Relaxed structures from a DFT study of the etch step *ReO3 + *F → ReO3F(g) (the Re is an adatom, and takes F from the terrace) on Re(0001) with 1.0 F per nm² on its terrace

They can include metastable forms and reference structures, such as a clean host or a free molecule. Learned potentials proposed many of the starting structures, and made any amorphous part.

A slab (1 F, 3 O and 65 Re atoms), relaxed in r2SCAN+rVV10 with the first 32 atoms held:
69
Lattice="11.006 0 0 -5.503 9.5315 0 0 0 22.5" pbc="T T F"
Re 0 1.589 6
Re 2.752 1.589 6
Re 5.503 1.589 6
Re 8.255 1.589 6
Re -1.376 3.971 6
Re 1.376 3.971 6
Re 4.127 3.971 6
Re 6.879 3.971 6
Re -2.752 6.354 6
Re 0 6.354 6
Re 2.752 6.354 6
Re 5.503 6.354 6
Re -4.127 8.737 6
Re -1.376 8.737 6
Re 1.376 8.737 6
Re 4.127 8.737 6
Re 1.376 0.794 8.226
Re 4.127 0.794 8.226
Re 6.879 0.794 8.226
Re 9.63 0.794 8.226
Re 0 3.177 8.226
Re 2.752 3.177 8.226
Re 5.503 3.177 8.226
Re 8.255 3.177 8.226
Re -1.376 5.56 8.226
Re 1.376 5.56 8.226
Re 4.127 5.56 8.226
Re 6.879 5.56 8.226
Re -2.752 7.943 8.226
Re 0 7.943 8.226
Re 2.752 7.943 8.226
Re 5.503 7.943 8.226
Re 2.753 1.571 10.449
Re 0.002 1.591 10.517
Re 5.504 1.596 10.527
Re 8.248 1.597 10.51
Re -1.381 3.971 10.517
Re 1.367 3.98 10.537
Re -2.748 6.355 10.521
Re -0.011 6.359 10.502
Re 2.741 6.357 10.545
Re 5.528 6.361 10.46
Re -4.124 8.742 10.506
Re -1.37 8.735 10.515
Re 1.378 8.742 10.523
Re 4.122 8.738 10.516
Re 4.125 3.973 10.585
Re 6.874 3.972 10.567
Re 1.345 0.756 12.601
Re 4.131 0.794 12.584
Re 6.871 0.766 12.598
Re 9.615 0.8 12.585
Re 2.731 3.022 12.638
Re -0.037 3.166 12.637
Re 8.315 3.152 12.632
Re -1.371 5.59 12.592
Re 6.882 5.615 12.622
Re -2.745 7.936 12.608
Re -0.029 7.961 12.603
Re 5.523 7.982 12.584
Re 5.438 3.138 12.721
Re 1.309 5.602 12.666
Re 4.239 5.662 12.653
Re 2.763 7.979 12.652
O 1.406 4.01 13.995
O 2.719 6.292 14.021
F 6.946 3.94 14.114
Re 3.477 4.34 14.603
O 4.512 3.737 15.799

A slab (1 F, 3 O and 65 Re atoms), relaxed in r2SCAN+rVV10 with the first 32 atoms held:
69
Lattice="11.006 0 0 -5.503 9.5315 0 0 0 22.5" pbc="T T F"
Re 0 1.589 6
Re 2.752 1.589 6
Re 5.503 1.589 6
Re 8.255 1.589 6
Re -1.376 3.971 6
Re 1.376 3.971 6
Re 4.127 3.971 6
Re 6.879 3.971 6
Re -2.752 6.354 6
Re 0 6.354 6
Re 2.752 6.354 6
Re 5.503 6.354 6
Re -4.127 8.737 6
Re -1.376 8.737 6
Re 1.376 8.737 6
Re 4.127 8.737 6
Re 1.376 0.794 8.226
Re 4.127 0.794 8.226
Re 6.879 0.794 8.226
Re 9.63 0.794 8.226
Re 0 3.177 8.226
Re 2.752 3.177 8.226
Re 5.503 3.177 8.226
Re 8.255 3.177 8.226
Re -1.376 5.56 8.226
Re 1.376 5.56 8.226
Re 4.127 5.56 8.226
Re 6.879 5.56 8.226
Re -2.752 7.943 8.226
Re 0 7.943 8.226
Re 2.752 7.943 8.226
Re 5.503 7.943 8.226
Re -1.38 8.709 10.44
Re 0.015 1.588 10.532
Re 5.523 1.596 10.544
Re 8.26 1.589 10.512
Re -1.382 3.969 10.518
Re 1.338 3.99 10.482
Re 4.158 3.978 10.52
Re 6.89 3.98 10.502
Re -2.753 6.347 10.51
Re 0.009 6.35 10.529
Re 2.759 6.351 10.533
Re 5.504 6.358 10.521
Re -4.126 8.75 10.533
Re 1.381 8.739 10.514
Re 4.133 8.74 10.497
Re 2.751 1.579 10.561
Re 2.669 3.297 12.538
Re 4.18 0.628 12.616
Re 9.634 0.814 12.583
Re -0.03 3.211 12.645
Re 8.268 3.185 12.588
Re -1.423 5.577 12.591
Re 6.891 5.571 12.602
Re -2.752 7.946 12.591
Re 0.034 7.902 12.584
Re 2.75 7.926 12.582
Re 5.486 7.938 12.595
Re 1.381 0.809 12.735
Re 6.932 0.766 12.657
Re 5.585 3.217 12.679
Re 1.325 5.611 12.741
Re 4.128 5.59 12.667
O 5.502 1.614 13.981
O 4.141 3.875 14.026
Re 3.258 1.91 14.444
F 0.663 4.456 14.382
O 1.786 1.144 14.996

A slab (1 F, 3 O and 65 Re atoms), relaxed in r2SCAN+rVV10 with the first 32 atoms held:
69
Lattice="11.006 0 0 -5.503 9.5315 0 0 0 22.5" pbc="T T F"
Re 0 1.589 6
Re 2.752 1.589 6
Re 5.503 1.589 6
Re 8.255 1.589 6
Re -1.376 3.971 6
Re 1.376 3.971 6
Re 4.127 3.971 6
Re 6.879 3.971 6
Re -2.752 6.354 6
Re 0 6.354 6
Re 2.752 6.354 6
Re 5.503 6.354 6
Re -4.127 8.737 6
Re -1.376 8.737 6
Re 1.376 8.737 6
Re 4.127 8.737 6
Re 1.376 0.794 8.226
Re 4.127 0.794 8.226
Re 6.879 0.794 8.226
Re 9.63 0.794 8.226
Re 0 3.177 8.226
Re 2.752 3.177 8.226
Re 5.503 3.177 8.226
Re 8.255 3.177 8.226
Re -1.376 5.56 8.226
Re 1.376 5.56 8.226
Re 4.127 5.56 8.226
Re 6.879 5.56 8.226
Re -2.752 7.943 8.226
Re 0 7.943 8.226
Re 2.752 7.943 8.226
Re 5.503 7.943 8.226
Re 1.36 3.979 10.449
Re 0.006 1.583 10.526
Re 5.51 1.596 10.544
Re 8.258 1.584 10.522
Re -1.381 3.968 10.515
Re 4.139 3.975 10.537
Re 6.889 3.979 10.501
Re 0.002 6.348 10.505
Re -2.753 6.351 10.521
Re 2.752 6.35 10.516
Re 5.506 6.359 10.517
Re -1.383 8.711 10.46
Re 1.379 8.742 10.516
Re 4.138 8.739 10.51
Re 2.755 1.59 10.585
Re -4.125 8.742 10.568
Re 9.609 0.816 12.597
Re -0.002 3.175 12.584
Re 8.285 3.193 12.603
Re 2.626 3.273 12.639
Re 6.902 5.541 12.593
Re -1.385 5.557 12.607
Re 1.358 5.606 12.602
Re 4.137 5.598 12.637
Re -2.706 7.912 12.623
Re 0.024 7.906 12.583
Re 5.451 7.903 12.634
Re 2.764 7.953 12.585
Re 4.16 0.646 12.653
Re 6.905 0.767 12.652
Re 1.377 0.87 12.72
Re 5.574 3.214 12.665
O 5.466 1.649 14.019
O 4.147 3.926 13.995
F -4.189 8.696 14.114
Re 3.399 1.969 14.603
O 2.365 1.375 15.803

A molecule (1 F, 3 O and 1 Re atoms), relaxed in r2SCAN+rVV10:
5
pbc="F F F"
Re 0.008 0.003 -0.012
O -0.093 1.659 -0.355
O 1.638 -0.407 0.196
O -0.605 -0.862 -1.332
F -0.948 -0.392 1.504

A slab (1 F, 3 O and 65 Re atoms), relaxed in r2SCAN+rVV10 with the first 32 atoms held:
69
Lattice="11.006 0 0 -5.503 9.5315 0 0 0 22.5" pbc="T T F"
Re 0 1.589 6
Re 2.752 1.589 6
Re 5.503 1.589 6
Re 8.255 1.589 6
Re -1.376 3.971 6
Re 1.376 3.971 6
Re 4.127 3.971 6
Re 6.879 3.971 6
Re -2.752 6.354 6
Re 0 6.354 6
Re 2.752 6.354 6
Re 5.503 6.354 6
Re -4.127 8.737 6
Re -1.376 8.737 6
Re 1.376 8.737 6
Re 4.127 8.737 6
Re 1.376 0.794 8.226
Re 4.127 0.794 8.226
Re 6.879 0.794 8.226
Re 9.63 0.794 8.226
Re 0 3.177 8.226
Re 2.752 3.177 8.226
Re 5.503 3.177 8.226
Re 8.255 3.177 8.226
Re -1.376 5.56 8.226
Re 1.376 5.56 8.226
Re 4.127 5.56 8.226
Re 6.879 5.56 8.226
Re -2.752 7.943 8.226
Re 0 7.943 8.226
Re 2.752 7.943 8.226
Re 5.503 7.943 8.226
Re -0.005 1.585 10.505
Re 2.756 1.589 10.508
Re 5.499 1.595 10.504
Re 8.263 1.596 10.5
Re -1.377 3.982 10.51
Re 1.376 3.967 10.475
Re 4.13 3.974 10.547
Re 6.88 3.976 10.517
Re 5.515 6.349 10.499
Re -2.762 6.356 10.507
Re 2.742 6.357 10.55
Re -4.124 8.736 10.499
Re -1.361 8.73 10.521
Re 1.382 8.728 10.548
Re 4.112 8.727 10.516
Re 0 6.376 10.561
Re 1.377 0.804 12.601
Re 4.11 0.77 12.575
Re 6.875 0.816 12.563
Re 9.641 0.812 12.588
Re 0.01 3.197 12.589
Re 2.7 3.177 12.639
Re 8.257 3.174 12.596
Re -1.394 5.528 12.597
Re 1.326 5.566 12.644
Re 4.154 5.611 12.625
Re 6.915 5.587 12.585
Re 5.516 7.95 12.578
Re -2.774 7.951 12.594
Re 5.555 3.151 12.651
Re -0.04 7.985 12.783
Re 2.794 7.959 12.778
O 4.135 3.982 13.803
Re 1.388 6.975 14.815
O -0.089 7.968 14.889
O 2.828 8.028 14.88
F 1.456 5.476 15.913

A slab (1 F, 3 O and 65 Re atoms), relaxed in r2SCAN+rVV10 with the first 32 atoms held:
69
Lattice="11.006 0 0 -5.503 9.5315 0 0 0 22.5" pbc="T T F"
Re 0 1.589 6
Re 2.752 1.589 6
Re 5.503 1.589 6
Re 8.255 1.589 6
Re -1.376 3.971 6
Re 1.376 3.971 6
Re 4.127 3.971 6
Re 6.879 3.971 6
Re -2.752 6.354 6
Re 0 6.354 6
Re 2.752 6.354 6
Re 5.503 6.354 6
Re -4.127 8.737 6
Re -1.376 8.737 6
Re 1.376 8.737 6
Re 4.127 8.737 6
Re 1.376 0.794 8.226
Re 4.127 0.794 8.226
Re 6.879 0.794 8.226
Re 9.63 0.794 8.226
Re 0 3.177 8.226
Re 2.752 3.177 8.226
Re 5.503 3.177 8.226
Re 8.255 3.177 8.226
Re -1.376 5.56 8.226
Re 1.376 5.56 8.226
Re 4.127 5.56 8.226
Re 6.879 5.56 8.226
Re -2.752 7.943 8.226
Re 0 7.943 8.226
Re 2.752 7.943 8.226
Re 5.503 7.943 8.226
Re -0.004 1.585 10.515
Re 2.756 1.577 10.509
Re 5.504 1.586 10.513
Re 8.254 1.584 10.51
Re -1.37 3.968 10.522
Re 1.378 3.958 10.537
Re 4.127 3.959 10.549
Re 6.879 3.971 10.52
Re -2.752 6.354 10.517
Re -0.013 6.37 10.46
Re 5.516 6.356 10.489
Re -4.129 8.737 10.519
Re -1.377 8.741 10.52
Re 1.381 8.734 10.528
Re 4.117 8.739 10.526
Re 2.747 6.349 10.552
Re 1.371 0.775 12.596
Re 4.128 0.768 12.598
Re 6.872 0.788 12.603
Re 9.629 0.785 12.601
Re -0.032 3.165 12.635
Re 5.538 3.162 12.646
Re 8.256 3.169 12.599
Re -1.397 5.559 12.591
Re 1.299 5.617 12.625
Re 4.227 5.648 12.649
Re 6.932 5.563 12.594
Re 0.003 7.939 12.598
Re 5.51 7.943 12.598
Re -2.749 7.955 12.627
Re 2.743 3.105 12.672
Re 2.754 7.93 12.685
O 4.108 4.013 13.914
O 1.424 4.087 14.051
Re 2.573 5.572 14.837
F 4.279 6.164 15.43
O 1.563 6.404 15.891

A slab (1 F, 3 O and 65 Re atoms), relaxed in r2SCAN+rVV10 with the first 32 atoms held:
69
Lattice="11.006 0 0 -5.503 9.5315 0 0 0 22.5" pbc="T T F"
Re 0 1.589 6
Re 2.752 1.589 6
Re 5.503 1.589 6
Re 8.255 1.589 6
Re -1.376 3.971 6
Re 1.376 3.971 6
Re 4.127 3.971 6
Re 6.879 3.971 6
Re -2.752 6.354 6
Re 0 6.354 6
Re 2.752 6.354 6
Re 5.503 6.354 6
Re -4.127 8.737 6
Re -1.376 8.737 6
Re 1.376 8.737 6
Re 4.127 8.737 6
Re 1.376 0.794 8.226
Re 4.127 0.794 8.226
Re 6.879 0.794 8.226
Re 9.63 0.794 8.226
Re 0 3.177 8.226
Re 2.752 3.177 8.226
Re 5.503 3.177 8.226
Re 8.255 3.177 8.226
Re -1.376 5.56 8.226
Re 1.376 5.56 8.226
Re 4.127 5.56 8.226
Re 6.879 5.56 8.226
Re -2.752 7.943 8.226
Re 0 7.943 8.226
Re 2.752 7.943 8.226
Re 5.503 7.943 8.226
Re 0.001 1.591 10.491
Re 2.752 1.592 10.511
Re 5.502 1.591 10.491
Re 8.255 1.594 10.529
Re -1.375 3.969 10.52
Re 1.4 3.978 10.518
Re 4.103 3.978 10.518
Re 6.878 3.969 10.52
Re -2.751 6.352 10.502
Re 0.008 6.351 10.488
Re 5.495 6.351 10.488
Re -4.125 8.736 10.495
Re -1.378 8.736 10.495
Re 1.386 8.734 10.504
Re 4.117 8.734 10.504
Re 2.752 6.357 10.597
Re 1.371 0.776 12.581
Re 4.132 0.776 12.581
Re 6.86 0.818 12.588
Re 9.649 0.818 12.588
Re -0.013 3.154 12.575
Re 5.516 3.154 12.575
Re 8.255 3.177 12.623
Re -1.401 5.564 12.586
Re 6.904 5.564 12.586
Re -0.005 7.945 12.556
Re 5.508 7.945 12.556
Re -2.752 7.952 12.603
Re 1.267 5.52 12.732
Re 4.236 5.52 12.732
Re 2.751 3.123 12.76
Re 2.752 8.05 12.753
F 2.752 3.088 14.682
Re 2.751 6.337 14.685
O 4.326 5.48 14.85
O 1.176 5.479 14.851
O 2.751 8.127 14.885
